Relaxed structures: Pm-3m Ba3SnO(110) on Cc Cu2SnS3(010)

2 cells of Ba3SnO(110) on 2 of Cu2SnS3(010), with [1-10] along [101]; the film is strained by −0.4% and −0.8% in the plane and +0.4% along its normal. The learned potential PET-MAD placed the film on the substrate, for up to three pairs of terminations. DFT then relaxed up to 6 Å on each side of the interface, with the rest of the substrate held and the rest of the film rigid, and the same atoms of each slab alone.

The interface (18 Ba, 32 Cu, 6 O, 48 S and 22 Sn atoms), relaxed in r2SCAN+rVV10:
126
Lattice="-4.3878 6.2501 0 -8.8374 -6.2501 0 0 0 50.4" pbc="T T F"
S -7.597 -0.4 7.524
S -0.985 -0.4 7.524
Cu -9.453 -0.398 8.51
Cu -2.84 -0.398 8.51
Sn -8.854 -6.187 9.604
Sn -6.629 0.063 9.604
S -8.769 -3.705 9.757
S -6.544 2.545 9.757
S -10.976 -0.795 9.923
S -4.363 -0.795 9.923
Cu -10.746 -2.948 10.412
Cu -8.521 3.302 10.412
S -7.689 -0.648 11.82
S -1.076 -0.648 11.82
Cu -9.883 -0.013 11.777
Cu -3.27 -0.013 11.777
Sn -7.655 -3.153 11.883
S -9.787 2.267 11.865
S -3.174 2.267 11.865
Sn -5.431 3.097 11.883
S -11.055 -0.787 13.565
S -4.442 -0.787 13.565
Cu -8.784 -6.192 13.709
Cu -10.978 -3.067 13.68
Cu -4.365 -3.067 13.68
Cu -6.559 0.058 13.709
S -8.861 -3.912 13.823
S -6.636 2.338 13.823
S -5.551 -3.786 15.526
Sn -9.836 -0.037 15.491
Sn -3.223 -0.037 15.491
S -3.326 2.465 15.526
Cu -7.748 -3.054 15.625
S -7.548 -0.773 15.588
Cu -5.523 3.196 15.625
S -5.324 5.477 15.588
Cu -8.861 -6.179 17.496
S -8.661 -3.898 17.534
Cu -6.636 0.071 17.496
S -6.436 2.352 17.534
Sn -10.948 -3.162 17.63
S -11.052 -0.66 17.595
S -4.439 -0.661 17.595
Sn -8.724 3.088 17.63
S -7.748 -0.787 19.298
S -1.136 -0.787 19.298
Cu -7.671 -3.067 19.412
Cu -9.865 0.058 19.442
Cu -3.253 0.058 19.442
Cu -5.447 3.183 19.412
S -5.554 -3.912 19.556
S -3.33 2.338 19.556
Sn -13.142 -0.037 21.224
Sn -6.53 -0.037 21.224
S -8.858 -3.785 21.259
S -10.855 -0.773 21.32
S -4.242 -0.773 21.32
S -6.633 2.465 21.259
Cu -11.054 -3.054 21.358
Cu -4.442 -3.054 21.358
Cu -9.942 0.071 23.229
Cu -3.33 0.071 23.229
S -7.745 -0.661 23.328
S -1.133 -0.66 23.328
S -9.742 2.352 23.267
S -3.13 2.352 23.267
Sn -7.642 -3.162 23.363
Sn -5.417 3.088 23.363
S -11.055 -0.787 25.031
S -4.442 -0.787 25.031
Cu -10.978 -3.067 25.145
Cu -4.365 -3.067 25.145
Cu -8.784 -6.192 25.174
Cu -6.559 0.058 25.174
S -8.831 -3.881 25.344
S -6.648 2.323 25.272
Sn -3.266 0.125 26.899
Cu -5.389 3.28 26.886
Sn -9.924 -0.004 27.009
S -3.262 2.575 26.995
S -7.601 -0.752 27.116
S -5.363 5.535 27.085
S -5.496 -3.807 27.156
Cu -7.706 -3.08 27.209
Sn -7.494 2.944 28.373
Cu -8.554 -5.8 28.503
Cu -6.593 0.48 28.668
S -4.492 -0.363 28.916
S -8.925 -3.717 29.147
S -11.103 -0.71 29.127
Sn -2.575 2.931 29.466
Cu -4.424 1.264 30.523
S -6.737 1.681 30.642
Ba -4.897 -2.408 31.183
Cu -8.397 -3.803 31.258
Ba -8.73 -0.51 31.791
Ba -4.598 5.44 31.852
S -3.179 0.451 32.234
S -10.991 1.333 32.223
Ba -5.803 1.936 33.568
O -4.126 3.93 33.714
Sn -8.333 -3.709 33.772
O -7.933 0.546 33.828
Sn -3.681 -1.18 34.127
Ba -9.497 1.937 35.105
Ba -2.606 2.299 35.052
Ba -7.117 -0.895 35.711
Ba -4.692 5.331 35.657
Ba -8.156 -4.028 37.534
O -5.946 -2.463 37.534
Sn -10.351 -0.9 37.536
Ba -3.737 -0.903 37.534
O -1.527 0.662 37.534
Sn -5.932 2.224 37.536
Ba -9.123 2.059 39.252
Ba -4.705 5.184 39.252
Ba -6.975 -1.009 39.652
Ba -2.557 2.116 39.652
Sn -8.103 -4.108 41.221
Sn -3.684 -0.983 41.221
O -8.339 0.95 41.445
O -3.92 4.075 41.445
Ba -10.26 -1.035 41.562
Ba -5.841 2.09 41.562
Ba -5.138 -3.622 42.89
Ba -0.72 -0.497 42.89

The strained slab of Pm-3m Ba3SnO(110) alone (18 Ba, 6 O and 6 Sn atoms), relaxed in r2SCAN+rVV10:
30
Lattice="-4.3878 6.2501 0 -8.8374 -6.2501 0 0 0 24" pbc="T T F"
Ba -5.102 -3.595 6.603
Ba -0.685 -0.469 6.603
Ba -10.205 -1.057 8.036
Ba -5.785 2.071 8.038
O -8.293 0.986 8.075
O -3.876 4.111 8.074
Sn -8.051 -4.112 8.338
Sn -3.633 -0.986 8.339
Ba -6.942 -0.983 10.021
Ba -2.524 2.142 10.024
Ba -9.109 2.104 10.2
Ba -4.689 5.231 10.2
Ba -8.11 -4.025 12.024
O -5.901 -2.46 12.024
Sn -10.306 -0.897 12.027
Ba -3.692 -0.9 12.024
O -1.482 0.665 12.024
Sn -5.887 2.228 12.027
Ba -9.078 2.062 13.742
Ba -4.659 5.187 13.742
Ba -6.93 -1.006 14.143
Ba -2.511 2.119 14.143
Sn -8.057 -4.105 15.711
Sn -3.639 -0.98 15.711
O -8.294 0.953 15.935
O -3.875 4.078 15.935
Ba -10.215 -1.032 16.053
Ba -5.796 2.093 16.053
Ba -9.481 2.631 17.38
Ba -5.062 5.756 17.38

The interface (18 Ba, 32 Cu, 6 O, 48 S and 22 Sn atoms), relaxed in r2SCAN+rVV10:
126
Lattice="-4.3878 6.2501 0 -8.8374 -6.2501 0 0 0 48" pbc="T T F"
S -8.677 -3.862 7.135
S -10.974 -0.594 7.078
S -4.362 -0.594 7.078
S -6.452 2.388 7.135
Cu -8.486 -5.966 7.81
Sn -10.728 -2.849 7.755
Sn -4.116 -2.849 7.755
Cu -6.261 0.284 7.81
S -7.777 -0.799 9.049
S -1.165 -0.799 9.049
Cu -7.728 -3.109 9.081
Cu -9.973 -0.039 9.074
Cu -3.36 -0.039 9.074
Cu -5.503 3.141 9.081
S -9.98 2.287 9.279
S -3.368 2.287 9.279
S -8.857 -3.797 11.002
Sn -13.149 -0.056 10.959
Sn -6.536 -0.056 10.959
S -6.633 2.453 11.002
Cu -11.063 -3.06 11.057
Cu -4.45 -3.06 11.057
S -10.859 -0.774 11.066
S -4.247 -0.774 11.066
Cu -9.942 0.071 12.963
Cu -3.33 0.071 12.963
S -9.742 2.352 13.001
S -3.13 2.352 13.001
Sn -7.642 -3.162 13.097
S -7.745 -0.661 13.062
S -1.133 -0.66 13.062
Sn -5.417 3.088 13.097
S -11.055 -0.787 14.765
S -4.442 -0.787 14.765
Cu -8.784 -6.192 14.909
Cu -10.978 -3.067 14.88
Cu -4.365 -3.067 14.88
Cu -6.559 0.058 14.909
S -8.861 -3.912 15.023
S -6.636 2.338 15.023
S -5.551 -3.786 16.726
Sn -9.836 -0.037 16.691
Sn -3.223 -0.037 16.691
S -3.326 2.465 16.726
Cu -7.748 -3.054 16.825
S -7.548 -0.773 16.787
Cu -5.523 3.196 16.825
S -5.324 5.477 16.787
Cu -8.861 -6.179 18.696
S -8.661 -3.898 18.734
Cu -6.636 0.071 18.696
S -6.436 2.352 18.734
Sn -10.948 -3.162 18.83
S -11.052 -0.66 18.795
S -4.439 -0.661 18.795
Sn -8.724 3.088 18.83
S -7.748 -0.787 20.498
S -1.136 -0.787 20.498
Cu -7.671 -3.067 20.612
Cu -9.865 0.058 20.642
Cu -3.253 0.058 20.642
Cu -5.447 3.183 20.612
S -5.554 -3.912 20.756
S -3.33 2.338 20.756
Sn -13.142 -0.037 22.424
Sn -6.53 -0.037 22.424
S -8.858 -3.785 22.459
S -10.855 -0.773 22.52
S -4.242 -0.773 22.52
S -6.633 2.465 22.459
Cu -11.054 -3.054 22.558
Cu -4.442 -3.054 22.558
Cu -9.829 0.084 24.394
S -3.161 2.241 24.4
Sn -7.56 -3.162 24.497
S -1.213 -0.669 24.498
S -9.671 2.341 24.47
Sn -5.393 3.096 24.524
S -7.691 -0.667 24.563
Cu -3.439 -0.037 24.607
S -11.077 -0.817 26.048
S -8.914 -3.896 26.346
Cu -13.201 -0.001 26.349
Cu -2.278 3.168 26.289
S -6.676 2.277 26.41
Cu -4.645 -3.022 26.477
S -4.385 -0.772 26.573
Cu -6.567 -0.076 26.581
Cu -7.278 -2.499 27.418
Cu -4.886 3.301 27.423
S -5.768 -3.932 28.313
Sn -10.431 -0.263 28.311
S -3.044 2.386 28.296
S -5.307 5.364 28.265
S -7.874 -0.612 28.453
Sn -3.286 -0.067 28.806
Ba -8.87 -4.335 29.445
Ba -7.388 2.5 29.473
Ba -4.088 3.719 30.872
Ba -9.077 -0.158 31.484
Sn -2.499 0.052 31.739
O -7.112 1.607 31.774
O -11.185 -1.469 32.11
Sn -6.903 -3.11 32.18
Ba -5.741 0.201 33.416
Ba -7.924 3.209 33.508
Ba -12.382 0.074 33.622
Ba -10.279 -3.107 33.747
O -9.112 -4.627 35.631
Ba -6.903 -3.066 35.63
O -4.693 -1.501 35.631
Sn -9.098 0.061 35.633
Ba -2.484 0.059 35.63
Sn -4.679 3.187 35.633
Ba -12.289 -0.104 37.349
Ba -7.87 3.021 37.349
Ba -10.141 -3.172 37.749
Ba -5.722 -0.047 37.749
Sn -6.849 -3.146 39.318
Sn -2.431 -0.021 39.318
O -11.505 -1.213 39.542
O -7.086 1.912 39.542
Ba -9.007 -0.073 39.659
Ba -4.588 3.052 39.659
Ba -8.304 -5.786 40.987
Ba -3.885 -2.66 40.987
